Relaxed surfaces of Cu2In3 (P-3m1)

Miller indices refer to the conventional cell with roughly a = 4.6 Å, c = 5.6 Å. A slab's termination, or an adsorbate's site, needn't be the most stable one. Unless it was free, the lattice is the bulk crystal's, which may come from another functional.

A (01-11) slab (6 Cu and 9 In atoms), relaxed in r2SCAN:
15
Lattice="4.5045 0 0 -2.2523 6.7271 0 0 0 22.6985" pbc="T T F"
In 2.252 3.789 7.209
Cu 0 5.376 7.828
In 0 0.069 7.901
Cu 2.252 1.313 8.651
In 0 2.984 9.052
In 0 5.928 10.403
Cu 0 0.87 10.81
In 2.252 2.262 11.349
Cu 0 3.655 11.889
In 2.252 5.323 12.296
In 0 1.541 13.646
Cu 2.252 3.211 14.047
In 0 4.455 14.798
Cu 2.252 5.876 14.871
In 2.252 0.735 15.489

A (01-11) slab with H added as an adsorbate (12 Cu, 1 H and 18 In atoms), relaxed in r2SCAN with the first 18 atoms held:
31
Lattice="2.2523 6.7271 0 -9.0091 0 0 0 0 22.6985" pbc="T T F"
In -6.757 3.789 5.959
In -2.252 3.789 5.959
Cu -4.505 5.376 6.578
Cu 0 5.376 6.578
In -4.505 0.069 6.651
In 0 0.069 6.651
Cu -6.757 1.313 7.401
Cu -2.252 1.313 7.401
In -4.505 2.984 7.802
In 0 2.984 7.802
In -4.505 5.928 9.153
In 0 5.928 9.153
Cu -4.505 0.87 9.56
Cu 0 0.87 9.56
In -6.757 2.262 10.099
In -2.252 2.262 10.099
Cu -4.505 3.655 10.639
Cu 0 3.655 10.639
In -6.773 5.329 11.001
In -2.239 5.309 11.005
In -4.53 1.539 12.406
In 0.088 1.539 12.393
Cu -6.697 3.254 12.724
Cu -2.23 3.215 12.759
In 0.034 4.431 13.511
In -4.469 4.483 13.552
Cu -6.724 5.859 13.58
Cu -2.208 5.85 13.579
In -2.211 0.694 14.11
In -6.717 0.693 14.258
H -6.717 1.262 15.895

A (01-11) slab with H added as an adsorbate (12 Cu, 1 H and 18 In atoms), relaxed in r2SCAN with the first 18 atoms held:
31
Lattice="2.2523 6.7271 0 -9.0091 0 0 0 0 22.6985" pbc="T T F"
In -6.757 3.789 5.959
In -2.252 3.789 5.959
Cu -4.505 5.376 6.578
Cu 0 5.376 6.578
In -4.505 0.069 6.651
In 0 0.069 6.651
Cu -6.757 1.313 7.401
Cu -2.252 1.313 7.401
In -4.505 2.984 7.802
In 0 2.984 7.802
In -4.505 5.928 9.153
In 0 5.928 9.153
Cu -4.505 0.87 9.56
Cu 0 0.87 9.56
In -6.757 2.262 10.099
In -2.252 2.262 10.099
Cu -4.505 3.655 10.639
Cu 0 3.655 10.639
In -6.758 5.312 11.042
In -2.265 5.284 11.111
In -4.341 1.467 12.331
In -0.154 1.519 12.343
Cu -6.735 3.153 12.716
Cu -2.289 3.145 12.979
In 0.007 4.434 13.463
Cu -6.79 5.833 13.634
In -4.553 4.345 13.658
Cu -2.279 5.82 13.72
In -6.776 0.649 13.891
In -2.135 0.668 14.603
H -1.751 6.505 15.046

A (01-11) slab with H added as an adsorbate (12 Cu, 1 H and 18 In atoms), relaxed in r2SCAN with the first 18 atoms held:
31
Lattice="2.2523 6.7271 0 -9.0091 0 0 0 0 22.6985" pbc="T T F"
In -6.757 3.789 5.959
In -2.252 3.789 5.959
Cu -4.505 5.376 6.578
Cu 0 5.376 6.578
In -4.505 0.069 6.651
In 0 0.069 6.651
Cu -6.757 1.313 7.401
Cu -2.252 1.313 7.401
In -4.505 2.984 7.802
In 0 2.984 7.802
In -4.505 5.928 9.153
In 0 5.928 9.153
Cu -4.505 0.87 9.56
Cu 0 0.87 9.56
In -6.757 2.262 10.099
In -2.252 2.262 10.099
Cu -4.505 3.655 10.639
Cu 0 3.655 10.639
In -2.241 5.301 11.005
In -6.77 5.223 11.085
In -4.685 1.5 12.357
In 0.296 1.516 12.427
Cu -2.151 3.185 12.703
In -4.405 4.326 13.562
In 0.069 4.382 13.57
Cu -2.179 5.799 13.592
Cu -6.665 5.79 13.653
In -2.197 0.647 13.814
Cu -6.672 3.086 13.842
In -6.652 0.435 14.42
H -6.612 2.154 15.229

A (01-11) slab with S added as an adsorbate (12 Cu, 18 In and 1 S atoms), relaxed in r2SCAN with the first 18 atoms held:
31
Lattice="2.2523 6.7271 0 -9.0091 0 0 0 0 22.6985" pbc="T T F"
In -6.757 3.789 5.959
In -2.252 3.789 5.959
Cu -4.505 5.376 6.578
Cu 0 5.376 6.578
In -4.505 0.069 6.651
In 0 0.069 6.651
Cu -6.757 1.313 7.401
Cu -2.252 1.313 7.401
In -4.505 2.984 7.802
In 0 2.984 7.802
In -4.505 5.928 9.153
In 0 5.928 9.153
Cu -4.505 0.87 9.56
Cu 0 0.87 9.56
In -6.757 2.262 10.099
In -2.252 2.262 10.099
Cu -4.505 3.655 10.639
Cu 0 3.655 10.639
In -6.76 5.325 11.1
In -2.251 5.3 11.1
In -4.483 1.447 12.29
In -0.002 1.512 12.35
Cu -6.717 3.103 12.761
Cu -2.264 3.148 12.839
In 0.08 4.403 13.546
In -4.554 4.382 13.573
Cu -2.237 5.655 13.718
Cu -6.739 5.937 13.722
In -6.703 0.723 14.293
In -2.284 0.733 14.335
S -4.514 0.226 15.598

A (01-11) slab with S added as an adsorbate (12 Cu, 18 In and 1 S atoms), relaxed in r2SCAN with the first 18 atoms held:
31
Lattice="2.2523 6.7271 0 -9.0091 0 0 0 0 22.6985" pbc="T T F"
In -6.757 3.789 5.959
In -2.252 3.789 5.959
Cu -4.505 5.376 6.578
Cu 0 5.376 6.578
In -4.505 0.069 6.651
In 0 0.069 6.651
Cu -6.757 1.313 7.401
Cu -2.252 1.313 7.401
In -4.505 2.984 7.802
In 0 2.984 7.802
In -4.505 5.928 9.153
In 0 5.928 9.153
Cu -4.505 0.87 9.56
Cu 0 0.87 9.56
In -6.757 2.262 10.099
In -2.252 2.262 10.099
Cu -4.505 3.655 10.639
Cu 0 3.655 10.639
In -2.227 5.338 11.077
In -6.823 5.364 11.092
In 0.245 1.561 12.323
In -4.457 1.506 12.458
Cu -1.994 3.13 12.732
Cu -6.568 3.157 12.657
In -4.396 4.612 13.288
Cu -2.119 5.893 13.75
Cu -6.554 5.992 13.687
In -2.065 0.541 13.924
In 0.846 4.11 14.491
In -6.671 0.845 14.583
S -1.63 3.989 14.869

A (01-11) slab with H2O added as an adsorbate (12 Cu, 2 H, 18 In and 1 O atoms), relaxed in r2SCAN with the first 16 atoms held:
33
Lattice="2.2523 6.7271 0 -9.0091 0 0 0 0 22.6985" pbc="T T F"
In -6.757 3.789 5.959
In -2.252 3.789 5.959
Cu -4.505 5.376 6.578
Cu 0 5.376 6.578
In -4.505 0.069 6.651
In 0 0.069 6.651
Cu -6.757 1.313 7.401
Cu -2.252 1.313 7.401
In -4.505 2.984 7.802
In 0 2.984 7.802
In -4.505 5.928 9.153
In 0 5.928 9.153
Cu -4.505 0.87 9.56
Cu 0 0.87 9.56
In -6.757 2.262 10.099
In -2.252 2.262 10.099
Cu 0.031 3.641 10.63
Cu -4.514 3.684 10.72
In -6.759 5.349 11.04
In -2.245 5.298 11.012
In -4.427 1.489 12.351
In -0.245 1.562 12.451
Cu -6.836 3.212 12.696
Cu -2.375 3.254 12.828
In -0.074 4.479 13.474
Cu -2.348 5.829 13.6
Cu -6.845 5.86 13.632
In -4.619 4.384 13.655
In -6.827 0.652 13.851
In -2.362 0.666 14.476
H -6.366 2.616 15.792
O -6.343 1.674 16.023
H -5.406 1.48 16.171

A (01-11) slab with H2O added as an adsorbate (12 Cu, 2 H, 18 In and 1 O atoms), relaxed in r2SCAN with the first 16 atoms held:
33
Lattice="2.2523 6.7271 0 -9.0091 0 0 0 0 22.6985" pbc="T T F"
In -6.757 3.789 5.959
In -2.252 3.789 5.959
Cu -4.505 5.376 6.578
Cu 0 5.376 6.578
In -4.505 0.069 6.651
In 0 0.069 6.651
Cu -6.757 1.313 7.401
Cu -2.252 1.313 7.401
In -4.505 2.984 7.802
In 0 2.984 7.802
In -4.505 5.928 9.153
In 0 5.928 9.153
Cu -4.505 0.87 9.56
Cu 0 0.87 9.56
In -6.757 2.262 10.099
In -2.252 2.262 10.099
Cu -4.512 3.653 10.61
Cu -0.033 3.666 10.734
In -6.771 5.304 11.033
In -2.267 5.323 11.027
In -4.527 1.53 12.384
In 0.274 1.487 12.409
Cu -2.071 3.195 12.713
Cu -6.642 3.229 12.834
In -4.37 4.447 13.463
Cu -6.629 5.816 13.623
Cu -2.118 5.815 13.619
In 0.12 4.358 13.697
In -2.126 0.627 13.861
In -6.607 0.637 14.441
H -2.511 2.656 15.748
O -2.592 1.724 16.005
H -3.541 1.585 16.132

A (01-11) slab with NH3 added as an adsorbate (12 Cu, 3 H, 18 In and 1 N atoms), relaxed in r2SCAN with the first 16 atoms held:
34
Lattice="2.2523 6.7271 0 -9.0091 0 0 0 0 22.6985" pbc="T T F"
In -6.757 3.789 5.959
In -2.252 3.789 5.959
Cu -4.505 5.376 6.578
Cu 0 5.376 6.578
In -4.505 0.069 6.651
In 0 0.069 6.651
Cu -6.757 1.313 7.401
Cu -2.252 1.313 7.401
In -4.505 2.984 7.802
In 0 2.984 7.802
In -4.505 5.928 9.153
In 0 5.928 9.153
Cu -4.505 0.87 9.56
Cu 0 0.87 9.56
In -6.757 2.262 10.099
In -2.252 2.262 10.099
Cu 0.012 3.644 10.619
Cu -4.529 3.677 10.745
In -6.768 5.344 11.027
In -2.256 5.304 11.019
In -4.313 1.49 12.395
In -0.137 1.55 12.427
Cu -6.693 3.214 12.682
Cu -2.252 3.252 12.829
In 0.037 4.48 13.452
Cu -6.728 5.846 13.622
Cu -2.23 5.831 13.613
In -4.498 4.391 13.673
In -6.723 0.66 13.852
In -2.222 0.657 14.497
H -6.716 2.591 15.925
N -6.778 1.584 16.049
H -7.65 1.37 16.521
H -6.003 1.281 16.628

A (01-11) slab with NH3 added as an adsorbate (12 Cu, 3 H, 18 In and 1 N atoms), relaxed in r2SCAN with the first 16 atoms held:
34
Lattice="2.2523 6.7271 0 -9.0091 0 0 0 0 22.6985" pbc="T T F"
In -6.757 3.789 5.959
In -2.252 3.789 5.959
Cu -4.505 5.376 6.578
Cu 0 5.376 6.578
In -4.505 0.069 6.651
In 0 0.069 6.651
Cu -6.757 1.313 7.401
Cu -2.252 1.313 7.401
In -4.505 2.984 7.802
In 0 2.984 7.802
In -4.505 5.928 9.153
In 0 5.928 9.153
Cu -4.505 0.87 9.56
Cu 0 0.87 9.56
In -6.757 2.262 10.099
In -2.252 2.262 10.099
Cu -4.511 3.696 10.57
Cu -0.002 3.613 10.659
In -2.24 5.318 11.013
In -6.767 5.373 11.125
In -4.496 1.565 12.266
In 0.044 1.51 12.516
Cu -6.736 3.203 12.747
Cu -2.213 3.174 12.694
In -4.443 4.513 13.366
In -0.022 4.525 13.389
Cu -2.239 5.934 13.605
Cu -6.732 5.822 13.79
In -6.556 0.886 14.344
In -2.38 0.858 14.283
N -6.72 5.506 15.862
H -6.712 4.504 16.029
H -5.898 5.906 16.306
H 1.469 5.895 16.319

A (01-11) slab (12 Cu and 18 In atoms), relaxed in r2SCAN with the first 16 atoms held:
30
Lattice="2.2523 6.7271 0 -9.0091 0 0 0 0 22.6985" pbc="T T F"
In -6.757 3.789 5.959
In -2.252 3.789 5.959
Cu -4.505 5.376 6.578
Cu 0 5.376 6.578
In -4.505 0.069 6.651
In 0 0.069 6.651
Cu -6.757 1.313 7.401
Cu -2.252 1.313 7.401
In -4.505 2.984 7.802
In 0 2.984 7.802
In -4.505 5.928 9.153
In 0 5.928 9.153
Cu -4.505 0.87 9.56
Cu 0 0.87 9.56
In -6.757 2.262 10.099
In -2.252 2.262 10.099
Cu -4.532 3.656 10.645
Cu -0.027 3.655 10.645
In -6.771 5.314 11.043
In -2.267 5.314 11.046
In -4.334 1.512 12.382
In 0.166 1.514 12.382
Cu -6.561 3.18 12.783
Cu -2.055 3.179 12.787
In -4.325 4.401 13.554
In 0.178 4.404 13.556
Cu -6.574 5.822 13.619
Cu -2.07 5.825 13.622
In -6.575 0.661 14.194
In -2.067 0.662 14.207

A (11-20) slab (8 Cu and 12 In atoms), relaxed in r2SCAN:
20
Lattice="5.4805 0 0 0 7.8021 0 0 0 21.0968" pbc="T T F"
In 0 0 6.9
In 1.933 2.608 6.945
In 3.547 5.194 6.945
Cu 4.728 2.608 7.277
Cu 0.753 5.194 7.277
In 3.476 1.339 9.332
In 2.005 6.463 9.332
Cu 0.737 1.224 9.409
In 0 3.901 9.428
Cu 4.744 6.578 9.409
In 0 0 11.669
Cu 4.744 2.677 11.687
Cu 0.737 5.125 11.687
In 2.005 2.562 11.765
In 3.476 5.24 11.765
Cu 0.753 1.293 13.82
Cu 4.728 6.509 13.82
In 3.547 1.293 14.151
In 0 3.901 14.197
In 1.933 6.509 14.151

A (11-20) slab with H2O added as an adsorbate (16 Cu, 2 H, 24 In and 1 O atoms), relaxed in r2SCAN with the first 20 atoms held:
43
Lattice="5.4805 7.8021 0 -5.4805 7.8021 0 0 0 21.0968" pbc="T T F"
In 0 0 5.65
In 0 7.802 5.65
In -1.933 5.194 5.695
In 3.547 5.194 5.695
In -3.547 10.41 5.695
In 1.933 10.41 5.695
Cu -0.753 2.608 6.027
Cu 0.753 5.194 6.027
Cu -0.753 10.41 6.027
Cu 0.753 12.996 6.027
In -3.476 6.463 8.082
In 2.005 6.463 8.082
In -2.005 9.141 8.082
In 3.476 9.141 8.082
Cu 0.737 1.224 8.159
In 0 3.901 8.178
Cu -0.737 6.578 8.159
Cu 0.737 9.026 8.159
In 0 11.703 8.178
Cu -0.737 14.381 8.159
Cu -0.739 2.658 10.428
In -2.018 5.223 10.44
In -5.458 7.788 10.4
In -0.076 7.824 10.397
Cu -0.732 10.51 10.446
Cu 0.724 5.106 10.467
In 3.462 5.246 10.473
In 2.009 10.324 10.501
In -3.47 10.353 10.478
Cu 0.728 12.893 10.459
Cu 0.759 1.288 12.549
Cu -0.736 6.464 12.537
Cu -0.719 14.287 12.541
Cu 0.738 9.093 12.566
In -0.101 3.872 12.935
In -3.526 6.48 12.889
In 1.933 6.555 12.865
In -1.939 9.072 12.901
In 3.559 9.073 12.923
In -0.048 11.69 12.959
H 3.347 5.172 15.004
O 2.453 5.517 15.151
H 1.902 4.741 15.315

A (11-20) slab with NH3 added as an adsorbate (16 Cu, 3 H, 24 In and 1 N atoms), relaxed in r2SCAN with the first 20 atoms held:
44
Lattice="5.4805 7.8021 0 -5.4805 7.8021 0 0 0 21.0968" pbc="T T F"
In 0 0 5.65
In 0 7.802 5.65
In -1.933 5.194 5.695
In 3.547 5.194 5.695
In -3.547 10.41 5.695
In 1.933 10.41 5.695
Cu -0.753 2.608 6.027
Cu 0.753 5.194 6.027
Cu -0.753 10.41 6.027
Cu 0.753 12.996 6.027
In -3.476 6.463 8.082
In 2.005 6.463 8.082
In -2.005 9.141 8.082
In 3.476 9.141 8.082
Cu 0.737 1.224 8.159
In 0 3.901 8.178
Cu -0.737 6.578 8.159
Cu 0.737 9.026 8.159
In 0 11.703 8.178
Cu -0.737 14.381 8.159
Cu -0.747 2.642 10.423
In -2.02 5.209 10.404
In -5.434 7.789 10.385
In -0.128 7.834 10.394
Cu 0.723 5.075 10.534
In 3.473 5.225 10.464
In -3.473 10.344 10.497
In 2.004 10.324 10.496
Cu -0.731 10.512 10.457
Cu 0.732 12.896 10.453
Cu -0.761 6.436 12.514
Cu -0.687 14.295 12.513
Cu 0.767 1.254 12.559
Cu 0.742 9.091 12.561
In 1.938 6.572 12.756
In -3.511 6.456 12.878
In -1.937 9.065 12.918
In 3.56 9.064 12.904
In -0.203 3.843 12.954
In -0.034 11.693 12.967
H 2.453 4.64 14.898
N 2.253 5.632 14.978
H 3.05 6.073 15.425
H 1.435 5.742 15.567
